Relaxed point defects in CaTiO3 (R3c)

Each is one defect in a periodic cell, named by the atoms that it adds and removes. Nearby atoms may have rearranged, and its site needn't be the most stable one. Unless it was free, the lattice is the bulk crystal's, which may come from another functional.

One O vacancy (Ca16O47Ti16, charge +2), loosely relaxed in r2SCAN:
79
Lattice="10.8433 0 0 5.4216 -9.3906 0 5.4216 -3.1302 -8.9069" pbc="T T T"
Ti 13.535 -7.832 -8.893
Ti 18.97 -7.833 -8.898
Ti 10.831 -3.134 -8.88
O 12.303 -9.006 -8
O 9.714 -8.448 -7.975
O 15.949 -10.96 -7.876
O 17.777 -8.909 -7.915
O 15.084 -8.329 -7.904
O 7.787 -6.256 -7.925
O 13.191 -6.279 -7.883
O 9.652 -4.237 -7.915
O 15.131 -4.185 -7.905
O 6.945 -3.565 -7.89
O 12.394 -3.643 -7.913
Ca 13.588 -10.968 -7.697
Ca 18.843 -10.96 -7.665
Ca 10.823 -6.25 -7.705
Ca 16.255 -6.293 -7.637
Ti 16.238 -9.382 -6.667
Ti 13.542 -4.692 -6.654
Ti 10.898 -9.26 -6.617
Ti 8.139 -4.697 -6.65
O 12.013 -10.572 -5.84
O 9.329 -9.958 -5.818
O 17.456 -10.469 -5.678
O 14.707 -9.854 -5.671
O 11.264 -7.803 -5.67
O 16.618 -7.825 -5.661
O 9.339 -5.841 -5.714
O 14.77 -5.781 -5.678
O 6.607 -5.19 -5.663
O 12.017 -5.173 -5.663
O 8.522 -3.143 -5.666
O 13.905 -3.125 -5.683
Ca 10.858 -3.119 -5.47
Ca 8.119 -7.855 -5.423
Ca 13.605 -7.778 -5.387
Ca 5.412 -3.168 -5.4
Ti 5.42 -6.26 -4.444
Ti 10.823 -6.252 -4.417
Ti 8.132 -1.566 -4.447
Ti 13.547 -1.576 -4.436
O 7.787 -9.372 -3.458
O 9.657 -7.37 -3.466
O 10.431 -4.669 -3.462
O 6.918 -2.651 -3.499
O 12.359 -2.682 -3.494
O 13.192 -9.382 -3.441
Ca 16.276 -9.388 -3.37
O 15.085 -7.369 -3.442
O 6.954 -6.748 -3.424
O 12.374 -6.736 -3.445
O 5.073 -4.708 -3.415
O 4.253 -2.038 -3.443
O 9.669 -2.026 -3.449
Ca 8.085 -4.683 -3.234
Ca 13.553 -4.697 -3.239
Ca 10.837 -9.378 -3.149
Ti 10.817 -3.211 -2.262
Ti 8.114 -7.802 -2.179
Ti 13.549 -7.807 -2.188
Ti 5.429 -3.104 -2.221
O 8.526 -6.217 -1.259
O 13.882 -6.209 -1.278
O 6.666 -4.187 -1.26
O 12.042 -4.222 -1.258
O 11.29 -1.525 -1.299
O 9.316 -8.908 -1.207
O 12.02 -8.301 -1.201
Ca 5.397 -6.152 -1.206
O 3.927 -3.626 -1.202
O 9.332 -3.559 -1.191
O 5.772 -1.537 -1.23
O 14.768 -8.811 -1.07
O 6.565 -8.204 -1.112
Ca 10.853 -6.261 -0.976
Ca 2.807 -1.599 -1.003
Ca 8.107 -1.541 -0.975
Ti 10.917 -0.19 -0.153

One Ti vacancy (Ca16O48Ti15, charge -4), loosely relaxed in r2SCAN:
79
Lattice="10.8433 0 0 5.4216 -9.3906 0 5.4216 -3.1302 -8.9069" pbc="T T T"
O 15.907 -10.939 -7.957
O 17.786 -8.928 -7.963
O 15.114 -8.311 -7.964
O 12.384 -8.969 -7.939
O 9.655 -8.229 -7.863
O 13.152 -6.312 -7.856
O 7.725 -6.238 -7.936
O 9.733 -4.24 -7.857
O 12.422 -3.577 -7.941
Ca 18.968 -10.968 -7.837
Ca 13.547 -10.943 -7.829
O 10.355 -10.77 -7.811
Ca 16.27 -6.262 -7.819
O 14.995 -4.423 -7.815
O 7.181 -3.581 -7.812
Ca 10.844 -6.258 -7.62
Ti 10.839 -9.423 -6.653
Ti 16.262 -9.388 -6.679
Ti 8.099 -4.678 -6.653
Ti 13.586 -4.673 -6.655
Ca 5.421 -3.129 -6.339
O 17.525 -10.474 -5.784
O 14.712 -9.935 -5.771
O 16.581 -7.772 -5.772
O 12.064 -10.578 -5.735
O 11.322 -7.77 -5.722
O 9.299 -5.918 -5.724
O 6.499 -5.151 -5.724
O 11.914 -5.088 -5.722
O 13.982 -3.057 -5.725
O 9.381 -9.765 -5.48
O 14.619 -5.786 -5.49
O 8.539 -3.239 -5.478
Ca 8.089 -7.85 -5.436
Ca 13.597 -7.856 -5.438
Ca 10.843 -3.072 -5.437
Ti 10.842 -6.26 -4.491
Ti 5.404 -6.238 -4.43
Ti 2.729 -1.564 -4.431
Ti 8.115 -1.588 -4.43
O 13.144 -9.32 -3.565
O 7.047 -6.727 -3.566
O 12.346 -2.736 -3.567
O 9.716 -7.429 -3.5
O 12.425 -6.652 -3.503
O 10.395 -4.696 -3.5
O 7.677 -9.414 -3.426
O 15.157 -7.428 -3.428
O 4.2 -2.047 -3.354
O 9.703 -1.942 -3.431
O 5.097 -4.739 -3.346
O 6.978 -2.608 -3.347
Ca 10.826 -9.429 -3.245
Ca 8.1 -4.663 -3.249
Ca 13.593 -4.685 -3.244
Ca 16.261 -9.39 -2.736
Ti 8.139 -7.812 -2.235
Ti 13.539 -7.821 -2.236
Ti 5.414 -3.125 -2.201
Ti 10.84 -3.14 -2.234
O 9.34 -8.975 -1.252
O 11.947 -8.264 -1.287
O 8.556 -6.218 -1.283
O 12.035 -4.3 -1.294
O 14.567 -8.882 -1.227
O 6.711 -8.178 -1.223
O 13.944 -6.213 -1.245
O 6.572 -4.289 -1.204
O 9.256 -3.602 -1.242
O 3.852 -3.539 -1.197
O 11.249 -1.721 -1.227
O 5.853 -1.567 -1.194
Ca 10.844 -6.255 -1.034
Ca 5.385 -6.378 -0.87
Ca 2.617 -1.47 -0.865
Ca 8.257 -1.534 -0.868
Ti 2.725 -4.675 -0.001
Ti 8.1 -4.691 -0.004
Ti 5.425 -0.024 -0.002

One interstitial Ca atom (Ca17O48Ti16, charge +2), loosely relaxed in r2SCAN:
81
Lattice="10.8433 0 0 5.4216 -9.3906 0 5.4216 -3.1302 -8.9069" pbc="T T T"
Ti 8.149 -7.792 -8.84
Ti 5.442 -3.171 -8.846
Ti 10.795 -3.139 -8.835
O 12.335 -8.984 -8.205
O 15.197 -8.348 -8.156
O 13.178 -6.225 -8.184
O 10.515 -10.978 -7.852
O 7.771 -6.222 -7.903
O 9.63 -4.267 -7.91
O 7.011 -3.629 -7.919
Ca 13.503 -10.987 -7.772
O 15.846 -11.016 -7.787
O 17.815 -8.895 -7.841
O 9.693 -8.223 -7.828
Ca 16.307 -6.305 -7.752
O 15.153 -4.278 -7.829
O 12.357 -3.665 -7.848
Ca 10.857 -6.209 -7.735
Ca 18.965 -10.973 -7.635
Ca 13.565 -7.878 -6.836
Ti 10.843 -9.388 -6.699
Ti 16.26 -9.375 -6.694
Ti 8.128 -4.689 -6.69
Ti 13.561 -4.711 -6.686
O 17.458 -10.497 -5.702
O 12.102 -10.44 -5.724
O 9.329 -9.869 -5.696
O 14.623 -9.642 -5.684
O 11.445 -7.822 -5.714
O 16.597 -7.816 -5.68
O 14.64 -6.04 -5.736
O 9.322 -5.815 -5.681
O 6.579 -5.156 -5.679
O 12.054 -5.249 -5.667
O 13.924 -3.157 -5.695
O 8.514 -3.122 -5.674
Ca 8.104 -7.848 -5.52
Ca 10.884 -3.157 -5.518
Ca 5.43 -3.067 -5.519
Ti 18.956 -10.953 -4.481
Ti 13.58 -10.949 -4.459
Ca 13.528 -7.776 -4.526
Ti 10.806 -6.272 -4.457
Ti 5.417 -6.231 -4.464
O 9.641 -7.484 -3.615
Ca 8.127 -4.683 -3.555
O 4.967 -4.609 -3.623
O 9.79 -1.997 -3.608
O 7.742 -9.406 -3.47
O 6.952 -6.752 -3.51
O 10.501 -4.691 -3.515
O 12.408 -2.694 -3.477
O 6.944 -2.626 -3.517
O 4.262 -2.003 -3.482
O 13.237 -9.465 -3.192
Ca 10.855 -9.418 -3.177
Ca 16.269 -9.35 -3.19
O 15.139 -7.253 -3.187
O 12.263 -6.73 -3.153
Ca 13.516 -4.7 -3.166
Ti 8.135 -7.869 -2.303
Ti 5.354 -3.095 -2.317
Ti 10.885 -3.093 -2.3
Ti 13.553 -7.831 -1.884
O 8.615 -6.211 -1.488
O 6.593 -4.354 -1.523
O 9.22 -3.533 -1.476
O 3.876 -3.644 -1.262
O 11.193 -1.542 -1.256
O 9.36 -8.905 -1.247
O 6.646 -8.31 -1.222
O 12.02 -4.191 -1.225
O 5.749 -1.596 -1.226
O 14.758 -8.932 -1.061
Ca 5.406 -6.322 -1.062
Ca 10.906 -6.246 -1.052
O 12.04 -8.312 -0.998
O 13.915 -6.268 -1.021
Ca 2.715 -1.562 -1.028
Ca 8.081 -1.526 -1.046
Ti 8.101 -4.689 -0.536

One interstitial Ti atom (Ca16O48Ti17, charge +4), loosely relaxed in r2SCAN:
81
Lattice="10.8433 0 0 5.4216 -9.3906 0 5.4216 -3.1302 -8.9069" pbc="T T T"
Ti 5.436 -3.179 -8.853
Ti 8.175 -7.779 -8.841
Ti 10.786 -3.134 -8.823
O 12.516 -9.015 -8.161
O 15.076 -8.215 -8.134
O 13.15 -6.399 -8.082
O 10.557 -10.937 -7.858
O 7.799 -6.245 -7.871
O 15.1 -4.264 -7.854
O 9.587 -4.234 -7.916
O 6.96 -3.692 -7.896
O 15.848 -10.999 -7.77
O 17.727 -8.868 -7.833
O 9.71 -8.243 -7.844
O 12.324 -3.768 -7.797
Ca 13.516 -11.088 -7.733
Ca 16.326 -6.259 -7.73
Ca 10.839 -6.198 -7.706
Ca 18.96 -10.99 -7.645
Ti 13.544 -7.98 -7.06
Ti 10.824 -9.431 -6.659
Ti 8.134 -4.7 -6.692
Ti 16.307 -9.384 -6.647
Ti 13.567 -4.719 -6.623
O 11.721 -7.807 -5.979
O 14.394 -9.416 -5.941
O 14.633 -6.213 -5.903
O 17.436 -10.513 -5.686
O 9.306 -9.835 -5.687
O 9.384 -5.791 -5.693
O 6.594 -5.221 -5.666
O 13.948 -3.162 -5.681
O 8.467 -3.11 -5.678
O 12.009 -10.479 -5.637
O 16.609 -7.904 -5.554
Ca 8.109 -7.805 -5.514
O 12.122 -5.223 -5.512
Ca 10.863 -3.169 -5.514
Ca 5.449 -3.117 -5.51
Ca 13.522 -7.708 -4.59
Ti 18.972 -10.951 -4.455
Ti 13.524 -10.942 -4.421
Ti 5.429 -6.261 -4.437
Ti 10.812 -6.201 -4.395
O 9.658 -7.518 -3.687
O 4.951 -4.609 -3.661
O 9.812 -1.922 -3.71
Ca 8.096 -4.683 -3.63
O 6.94 -6.748 -3.462
O 10.455 -4.674 -3.476
O 12.404 -2.692 -3.473
O 6.959 -2.627 -3.465
O 4.259 -2.004 -3.467
O 7.757 -9.412 -3.44
O 13.255 -9.438 -3.213
Ca 16.281 -9.304 -3.164
O 15.112 -7.205 -3.174
Ca 10.869 -9.424 -3.145
O 12.223 -6.757 -3.12
Ca 13.504 -4.702 -3.137
Ti 8.164 -7.867 -2.306
Ti 5.338 -3.106 -2.303
Ti 10.901 -3.046 -2.309
Ti 13.552 -7.823 -1.911
O 8.704 -6.166 -1.55
O 6.542 -4.401 -1.495
O 9.156 -3.398 -1.531
O 3.839 -3.654 -1.265
O 11.187 -1.498 -1.276
O 9.406 -8.874 -1.244
O 6.709 -8.297 -1.182
O 11.967 -4.152 -1.209
O 5.727 -1.625 -1.2
O 14.794 -8.88 -1.071
Ca 5.378 -6.364 -1.036
Ca 10.967 -6.269 -0.995
O 13.858 -6.265 -1.002
Ca 2.72 -1.54 -1.042
Ca 8.048 -1.439 -0.985
O 12.098 -8.372 -0.944
Ti 8.155 -4.646 -0.692

One interstitial Ti atom (Ca16O48Ti17, charge +3, atomic moments summing to 0.9 μB), loosely relaxed in r2SCAN:
81
Lattice="10.8433 0 0 5.4216 -9.3906 0 5.4216 -3.1302 -8.9069" pbc="T T T"
Ti 8.156 -7.791 -8.841
Ti 5.435 -3.165 -8.845
Ti 10.79 -3.125 -8.837
O 12.446 -9.003 -8.12
O 15.131 -8.22 -8.102
O 13.115 -6.29 -8.09
O 10.538 -10.943 -7.86
O 7.808 -6.229 -7.889
O 15.105 -4.267 -7.857
O 9.593 -4.217 -7.914
O 6.963 -3.665 -7.883
O 15.844 -10.967 -7.828
O 17.756 -8.872 -7.841
O 9.7 -8.242 -7.844
O 12.329 -3.705 -7.808
Ca 13.512 -11.042 -7.708
Ca 10.802 -6.193 -7.719
Ca 16.34 -6.248 -7.735
Ca 18.958 -10.968 -7.642
Ti 13.554 -7.855 -7.064
Ti 10.844 -9.402 -6.668
Ti 16.271 -9.377 -6.653
Ti 8.132 -4.692 -6.679
Ti 13.551 -4.702 -6.649
O 14.441 -9.502 -5.906
O 11.649 -7.765 -5.926
O 14.611 -6.207 -5.907
O 17.423 -10.509 -5.696
O 9.316 -9.833 -5.688
O 9.373 -5.792 -5.698
O 6.589 -5.208 -5.67
O 8.484 -3.107 -5.674
O 13.949 -3.148 -5.692
O 12.012 -10.466 -5.635
O 16.616 -7.88 -5.586
Ca 8.111 -7.817 -5.514
O 12.103 -5.187 -5.545
Ca 10.867 -3.164 -5.495
Ca 5.442 -3.105 -5.499
Ca 13.536 -7.794 -4.623
Ti 18.969 -10.956 -4.459
Ti 5.426 -6.269 -4.442
Ti 10.832 -6.231 -4.422
Ti 8.115 -1.561 -4.43
O 9.663 -7.51 -3.678
O 4.94 -4.625 -3.659
O 9.799 -1.948 -3.665
O 7.755 -9.406 -3.457
O 6.945 -6.746 -3.47
Ca 8.114 -4.69 -3.549
O 10.475 -4.694 -3.479
O 12.396 -2.688 -3.478
O 6.954 -2.642 -3.484
O 4.255 -2.017 -3.471
O 13.243 -9.467 -3.207
Ca 10.86 -9.441 -3.165
Ca 16.292 -9.331 -3.152
O 15.123 -7.241 -3.2
O 12.255 -6.76 -3.161
Ca 13.495 -4.7 -3.152
Ti 8.165 -7.868 -2.3
Ti 5.351 -3.125 -2.292
Ti 10.878 -3.068 -2.288
Ti 13.559 -7.825 -1.932
O 8.684 -6.205 -1.508
O 6.554 -4.392 -1.494
O 9.188 -3.451 -1.48
O 9.404 -8.905 -1.273
O 3.847 -3.655 -1.267
O 11.2 -1.52 -1.258
O 6.697 -8.305 -1.191
O 11.989 -4.172 -1.213
O 5.737 -1.627 -1.203
O 14.795 -8.901 -1.093
O 12.089 -8.355 -0.979
Ca 5.391 -6.354 -1.031
Ca 10.954 -6.266 -1.004
O 13.882 -6.27 -1.023
Ca 2.723 -1.55 -1.036
Ca 8.062 -1.472 -1.006
Ti 8.14 -4.691 -0.576

O in place of one Ca atom (Ca15O49Ti16, charge +2), loosely relaxed in r2SCAN:
80
Lattice="10.8433 0 0 5.4216 -9.3906 0 5.4216 -3.1302 -8.9069" pbc="T T T"
Ti 10.829 -12.499 -8.854
Ti 13.566 -7.844 -8.877
Ti 18.892 -7.808 -8.893
O 10.464 -10.86 -8.019
O 15.189 -8.304 -8.018
O 9.613 -4.261 -8.008
Ca 13.613 -11.006 -7.852
O 15.961 -10.975 -7.895
O 17.856 -9 -7.873
O 9.723 -8.217 -7.919
O 7.708 -6.303 -7.862
O 13.268 -6.293 -7.875
O 14.991 -4.172 -7.945
O 6.97 -3.658 -7.922
O 12.333 -3.73 -7.912
O 12.418 -8.968 -7.798
Ca 18.96 -11.054 -7.72
Ca 10.891 -6.185 -7.708
Ca 16.223 -6.181 -7.663
Ti 10.686 -9.317 -6.807
Ti 16.307 -9.344 -6.715
Ti 13.6 -4.66 -6.655
Ti 8.122 -4.643 -6.658
O 9.218 -9.889 -5.763
O 14.588 -9.78 -5.814
O 16.601 -7.759 -5.753
O 9.39 -5.799 -5.756
O 14.794 -5.736 -5.674
O 12.059 -5.311 -5.683
O 8.622 -3.069 -5.739
O 13.67 -3.097 -5.674
O 11.884 -10.877 -5.585
O 17.332 -10.412 -5.561
O 11.179 -7.985 -5.57
Ca 8.092 -7.783 -5.483
Ca 13.508 -7.714 -5.498
O 6.727 -5.202 -5.533
Ca 10.978 -3.187 -5.484
O 5.966 -2.585 -4.951
Ti 13.8 -10.84 -4.547
Ti 10.837 -6.263 -4.459
Ti 13.553 -1.575 -4.458
Ti 16.22 -6.2 -4.433
O 6.781 -2.741 -3.811
O 13.134 -9.448 -3.525
O 15.034 -7.417 -3.538
O 10.507 -4.656 -3.508
O 9.685 -2.003 -3.452
O 7.846 -9.366 -3.448
O 9.607 -7.279 -3.441
O 6.908 -6.811 -3.417
O 12.361 -6.762 -3.42
O 12.356 -2.628 -3.39
O 4.192 -2.033 -3.388
O 5.007 -4.805 -3.261
Ca 13.498 -4.697 -3.251
Ca 16.355 -9.361 -3.193
Ca 10.802 -9.334 -3.236
Ca 8.156 -4.792 -3.245
Ti 8.121 -7.828 -2.234
Ti 13.58 -7.812 -2.223
Ti 5.297 -3.172 -2.167
Ti 10.844 -3.146 -2.186
O 14.79 -8.942 -1.299
O 6.63 -4.177 -1.254
O 9.256 -3.632 -1.305
O 5.832 -1.552 -1.345
O 9.362 -8.885 -1.236
O 6.624 -8.375 -1.204
O 12.061 -8.336 -1.208
O 8.443 -6.268 -1.2
O 13.956 -6.253 -1.237
O 12.019 -4.298 -1.224
O 3.827 -3.548 -1.166
O 11.158 -1.609 -1.164
Ca 5.457 -6.274 -1.107
Ca 10.825 -6.32 -1.04
Ca 8.161 -1.554 -0.959
Ca 2.657 -1.507 -1.026
Ti 5.42 -0.022 -0.016

O in place of one Ca atom (Ca15O49Ti16, charge -2), loosely relaxed in r2SCAN:
80
Lattice="10.8433 0 0 5.4216 -9.3906 0 5.4216 -3.1302 -8.9069" pbc="T T T"
Ti 13.578 -7.869 -8.891
Ti 8.151 -7.838 -8.892
Ti 5.42 -3.135 -8.862
O 10.476 -10.908 -7.981
O 15.174 -8.324 -7.989
O 15.062 -4.267 -7.975
O 12.424 -3.66 -8.044
O 7.02 -3.626 -7.982
O 15.931 -10.977 -7.923
O 12.419 -8.985 -7.91
O 17.834 -8.974 -7.941
O 9.71 -8.288 -7.928
O 7.725 -6.268 -7.923
O 13.27 -6.314 -7.861
O 9.676 -4.261 -7.946
Ca 13.581 -11.002 -7.652
Ca 18.972 -10.999 -7.734
Ca 10.886 -6.274 -7.684
Ca 16.235 -6.247 -7.633
Ti 16.254 -9.392 -6.68
Ti 13.574 -4.659 -6.677
Ti 10.867 -9.472 -6.641
Ti 8.073 -4.698 -6.64
O 16.598 -7.784 -5.758
O 11.972 -5.195 -5.765
O 13.653 -3.05 -5.842
O 12.078 -10.479 -5.672
O 17.432 -10.451 -5.66
O 9.289 -9.865 -5.684
O 14.718 -9.869 -5.73
O 11.237 -7.856 -5.687
O 9.32 -5.836 -5.728
O 6.606 -5.213 -5.678
O 8.55 -3.133 -5.699
O 14.72 -5.722 -5.59
Ca 8.099 -7.827 -5.478
Ca 13.582 -7.819 -5.453
Ca 10.894 -3.13 -5.465
Ti 18.968 -10.965 -4.506
Ti 10.853 -6.259 -4.487
Ti 5.437 -6.222 -4.426
Ti 8.09 -1.636 -4.449
O 4.329 -2.677 -3.821
O 7.643 -9.27 -3.574
O 13.248 -9.403 -3.473
O 9.693 -7.358 -3.473
O 15.098 -7.435 -3.512
O 7.046 -6.742 -3.539
O 12.437 -6.734 -3.516
O 10.49 -4.691 -3.506
O 12.391 -2.69 -3.487
O 9.736 -2.066 -3.518
Ca 10.962 -9.26 -3.274
O 7.064 -2.681 -3.312
Ca 16.227 -9.428 -3.238
O 5.163 -4.922 -3.165
Ca 8.16 -4.733 -3.237
Ca 13.636 -4.688 -3.229
O 3.968 -1.495 -3.022
Ti 8.092 -7.879 -2.279
Ti 13.598 -7.82 -2.236
Ti 5.475 -3.175 -2.19
Ti 10.857 -3.138 -2.235
O 9.31 -8.932 -1.261
O 6.569 -8.309 -1.263
O 12.007 -8.273 -1.294
O 13.972 -6.253 -1.262
O 8.472 -6.236 -1.284
O 12.06 -4.276 -1.29
O 9.307 -3.627 -1.27
O 5.836 -1.563 -1.252
O 11.21 -1.569 -1.251
O 14.737 -8.947 -1.235
O 3.885 -3.575 -1.226
O 6.606 -4.2 -1.124
Ca 5.458 -6.252 -1.005
Ca 10.822 -6.274 -1.024
Ca 8.149 -1.595 -1.04
Ca 2.696 -1.585 -0.935
Ti 5.417 -0.047 -0.026

O in place of one Ca atom (Ca15O49Ti16, charge -4), loosely relaxed in r2SCAN:
80
Lattice="10.8433 0 0 5.4216 -9.3906 0 5.4216 -3.1302 -8.9069" pbc="T T T"
Ti 8.169 -7.804 -8.896
Ti 10.834 -12.491 -8.826
O 15.167 -8.751 -8.2
O 12.482 -4.003 -8.159
Ca 18.832 -11.073 -7.985
Ca 16.141 -6.431 -7.978
O 7.67 -6.218 -7.959
O 9.674 -4.335 -8.013
O 7.067 -3.515 -7.982
O 10.358 -10.9 -7.928
O 12.384 -9.054 -7.94
O 9.732 -8.207 -7.882
O 17.947 -8.922 -7.773
O 15.163 -4.292 -7.837
Ca 13.777 -10.94 -7.704
Ca 11.034 -6.235 -7.715
O 16.27 -11.222 -7.573
O 13.556 -6.537 -7.533
Ti 10.881 -9.476 -6.659
Ti 16.295 -9.413 -6.683
Ti 8.051 -4.689 -6.7
Ti 13.637 -4.628 -6.659
O 16.336 -7.624 -5.964
O 13.422 -2.902 -6.01
O 12.096 -10.488 -5.677
O 14.71 -9.886 -5.708
O 11.284 -7.844 -5.67
O 9.26 -5.892 -5.705
O 11.932 -5.158 -5.724
O 8.621 -3.161 -5.686
Ca 8.002 -7.976 -5.597
O 6.63 -5.131 -5.628
O 9.402 -9.834 -5.495
Ca 13.652 -7.766 -5.464
O 17.416 -10.127 -5.364
Ca 11.018 -2.98 -5.446
O 14.602 -5.567 -5.303
Ti 5.41 -6.188 -4.476
Ti 10.806 -6.24 -4.547
Ti 8.099 -1.626 -4.504
Ti 2.976 -1.721 -4.374
O 4.213 -3.198 -4.161
O 7.015 -6.979 -3.763
O 15.09 -7.444 -3.48
O 12.389 -6.772 -3.453
Ca 8.004 -4.796 -3.516
O 13.244 -9.433 -3.424
Ca 10.955 -9.22 -3.392
O 9.694 -7.336 -3.398
O 10.43 -4.716 -3.438
O 7.024 -2.679 -3.364
O 12.412 -2.741 -3.432
O 9.719 -2.059 -3.44
O 7.749 -9.407 -3.251
Ca 16.304 -9.43 -3.244
Ca 13.63 -4.77 -3.211
O 5.445 -4.997 -3.041
O 4.1 -1.419 -2.864
Ti 5.212 -2.979 -2.541
Ti 8.022 -7.863 -2.285
Ti 13.609 -7.829 -2.233
Ti 10.878 -3.132 -2.247
O 8.194 -6.029 -1.515
Ca 10.644 -6.293 -1.353
O 5.812 -1.376 -1.402
O 3.843 -3.602 -1.302
Ca 8.06 -1.673 -1.275
O 14.672 -9.003 -1.161
O 6.466 -8.22 -1.248
O 12.035 -8.195 -1.163
O 14.008 -6.269 -1.206
O 11.999 -4.338 -1.21
O 11.246 -1.567 -1.208
O 9.387 -3.576 -1.103
Ca 5.502 -6.082 -0.958
Ca 2.734 -1.473 -1.016
O 9.276 -8.582 -0.945
O 6.613 -3.875 -0.84
Ti 5.46 -0.112 -0.06
Ti 8.079 -4.708 -0.049

O in place of one Ca atom (Ca15O49Ti16, charge +1, atomic moments summing to 0.9 μB), loosely relaxed in r2SCAN:
80
Lattice="10.8433 0 0 5.4216 -9.3906 0 5.4216 -3.1302 -8.9069" pbc="T T T"
Ti 13.564 -7.84 -8.88
Ti 18.892 -7.806 -8.896
Ti 5.414 -3.112 -8.848
O 10.448 -10.862 -8.02
O 15.179 -8.292 -8.013
O 9.623 -4.263 -7.996
Ca 13.613 -11.007 -7.883
O 15.939 -10.965 -7.928
O 17.848 -8.999 -7.885
O 9.714 -8.207 -7.915
O 7.698 -6.295 -7.88
O 13.251 -6.284 -7.893
O 15 -4.182 -7.94
O 12.34 -3.696 -7.891
O 6.979 -3.642 -7.929
O 12.404 -8.976 -7.832
Ca 18.95 -11.05 -7.678
Ca 10.888 -6.181 -7.683
Ca 16.222 -6.185 -7.625
Ti 10.672 -9.308 -6.815
Ti 16.316 -9.355 -6.707
Ti 8.104 -4.659 -6.643
Ti 13.606 -4.657 -6.632
O 9.221 -9.879 -5.755
O 14.581 -9.787 -5.83
O 9.388 -5.821 -5.757
O 16.602 -7.794 -5.724
O 14.786 -5.77 -5.682
O 12.058 -5.296 -5.683
O 8.62 -3.086 -5.718
O 11.892 -10.869 -5.617
O 17.344 -10.457 -5.612
O 11.202 -7.984 -5.588
O 6.704 -5.22 -5.571
O 13.722 -3.11 -5.648
Ca 13.52 -7.716 -5.476
Ca 10.974 -3.199 -5.484
Ca 8.085 -7.776 -5.449
O 5.974 -2.569 -4.994
Ti 13.811 -10.845 -4.556
Ti 10.835 -6.27 -4.459
Ti 5.388 -6.186 -4.43
Ti 2.729 -1.571 -4.433
O 6.751 -2.72 -3.839
O 13.143 -9.449 -3.537
O 7.795 -9.336 -3.486
O 15.052 -7.41 -3.517
O 10.501 -4.667 -3.507
O 9.694 -1.997 -3.457
O 9.616 -7.304 -3.448
O 6.916 -6.761 -3.397
O 12.367 -6.765 -3.429
O 12.35 -2.636 -3.401
O 4.984 -4.776 -3.285
Ca 13.493 -4.706 -3.264
O 4.167 -1.984 -3.322
Ca 10.823 -9.333 -3.2
Ca 16.341 -9.349 -3.181
Ca 8.15 -4.78 -3.236
Ti 8.119 -7.836 -2.236
Ti 13.58 -7.813 -2.217
Ti 5.287 -3.16 -2.169
Ti 10.849 -3.142 -2.188
O 14.782 -8.955 -1.295
O 9.352 -8.916 -1.254
O 6.639 -4.189 -1.294
O 9.261 -3.629 -1.308
O 5.866 -1.564 -1.318
O 6.614 -8.36 -1.208
O 12.054 -8.335 -1.218
O 8.466 -6.277 -1.202
O 13.955 -6.253 -1.237
O 12.022 -4.305 -1.238
O 3.835 -3.556 -1.152
O 11.171 -1.61 -1.167
Ca 5.461 -6.269 -1.122
Ca 10.826 -6.325 -1.03
Ca 2.671 -1.511 -1.018
Ca 8.165 -1.558 -0.93
Ti 5.419 -0.028 -0.01

O in place of one Ca atom (Ca15O49Ti16, charge -3, atomic moments summing to 0.9 μB), loosely relaxed in r2SCAN:
80
Lattice="10.8433 0 0 5.4216 -9.3906 0 5.4216 -3.1302 -8.9069" pbc="T T T"
Ti 8.156 -7.822 -8.903
Ti 10.836 -12.493 -8.839
O 15.16 -8.736 -8.205
O 12.473 -3.991 -8.155
Ca 18.848 -11.072 -8.003
Ca 16.15 -6.4 -7.996
O 9.672 -4.331 -7.993
O 7.072 -3.535 -7.984
O 10.381 -10.895 -7.924
O 12.384 -9.025 -7.928
O 9.721 -8.211 -7.867
O 7.685 -6.244 -7.927
O 17.927 -8.932 -7.774
O 15.15 -4.271 -7.835
Ca 13.748 -10.941 -7.713
Ca 11.021 -6.237 -7.701
O 16.255 -11.208 -7.561
O 13.559 -6.513 -7.527
Ti 10.866 -9.471 -6.661
Ti 16.273 -9.41 -6.693
Ti 8.046 -4.675 -6.718
Ti 13.626 -4.636 -6.67
O 16.3 -7.605 -5.975
O 13.4 -2.873 -6.004
O 14.699 -9.874 -5.715
Ca 8.004 -7.901 -5.702
O 11.275 -7.837 -5.655
O 9.273 -5.868 -5.684
O 11.943 -5.16 -5.714
O 8.599 -3.144 -5.685
O 12.07 -10.466 -5.636
O 6.644 -5.153 -5.62
O 9.361 -9.805 -5.515
Ca 13.645 -7.748 -5.462
Ca 10.983 -3.003 -5.455
O 17.421 -10.099 -5.329
O 14.621 -5.489 -5.275
Ti 5.419 -6.21 -4.488
Ti 10.806 -6.241 -4.543
Ti 2.843 -1.668 -4.467
Ti 8.103 -1.625 -4.501
O 4.27 -3.149 -4.145
O 7.007 -7.05 -3.775
Ca 10.942 -9.264 -3.469
O 15.084 -7.424 -3.486
Ca 8.022 -4.823 -3.538
O 12.411 -2.75 -3.451
O 9.743 -2.041 -3.453
O 13.24 -9.434 -3.405
O 9.697 -7.35 -3.382
O 12.393 -6.765 -3.436
O 10.433 -4.717 -3.425
O 7.065 -2.691 -3.329
O 7.79 -9.487 -3.162
Ca 16.319 -9.398 -3.229
Ca 13.618 -4.764 -3.191
O 5.499 -4.997 -3.028
O 4.14 -1.588 -3.019
Ti 5.325 -3.078 -2.437
Ti 8.042 -7.869 -2.289
Ti 10.863 -3.123 -2.25
Ti 13.59 -7.832 -2.24
O 8.186 -6.033 -1.507
Ca 10.663 -6.299 -1.358
O 5.749 -1.391 -1.394
O 3.86 -3.62 -1.295
Ca 8.05 -1.641 -1.271
O 14.693 -8.992 -1.164
O 6.487 -8.221 -1.236
O 14.002 -6.271 -1.196
O 12.009 -4.326 -1.21
O 11.257 -1.572 -1.2
O 12.044 -8.212 -1.148
O 9.374 -3.561 -1.106
Ca 2.761 -1.484 -1.063
O 9.286 -8.595 -0.938
Ca 5.503 -6.113 -0.948
O 6.595 -3.861 -0.848
Ti 8.09 -4.708 -0.051
Ti 5.447 -0.1 -0.048
